Relaxed structures: SrCaB4C4

The Ca and Sr atoms of SrCaB4C4 were arranged in different patterns on the sites that they share. All patterns used one cell of 20 atoms with 4 of these sites, and the atoms and the lattice relaxed.

SrCaB4C4 (P4/mcc), relaxed in PBEsol (GPAW):
{"group": "P4/mcc", "cell": {"a": 5.371, "c": 7.652}, "sites": [["B", "8m", 0.1375, 0.3597, 0.5], ["C", "8m", 0.1579, 0.3397, 0], ["Ca", "2a", 0, 0, 0.25], ["Sr", "2c", 0.5, 0.5, 0.25]]}

SrCaB4C4 (P4/mcc), relaxed in r2SCAN (VASP):
{"group": "P4/mcc", "cell": {"a": 5.378, "c": 7.81}, "sites": [["B", "8m", 0.1377, 0.3593, 0.5], ["C", "8m", 0.1578, 0.34, 0], ["Ca", "2a", 0, 0, 0.25], ["Sr", "2c", 0.5, 0.5, 0.25]]}

SrCaB4C4 (P4/nbm), relaxed in PBEsol (GPAW):
{"group": "P4/nbm", "origin": 2, "cell": {"a": 5.367, "c": 7.62}, "sites": [["B", "8m", 0.1112, 0.6112, 0.2356], ["C", "8m", 0.0908, 0.5908, 0.7639], ["Ca", "2a", 0.25, 0.25, 0], ["Sr", "2b", 0.25, 0.25, 0.5]]}

SrCaB4C4 (P4/nbm), relaxed in r2SCAN (VASP):
{"group": "P4/nbm", "origin": 2, "cell": {"a": 5.374, "c": 7.783}, "sites": [["B", "8m", 0.1109, 0.6109, 0.2362], ["C", "8m", 0.091, 0.591, 0.7634], ["Ca", "2a", 0.25, 0.25, 0], ["Sr", "2b", 0.25, 0.25, 0.5]]}
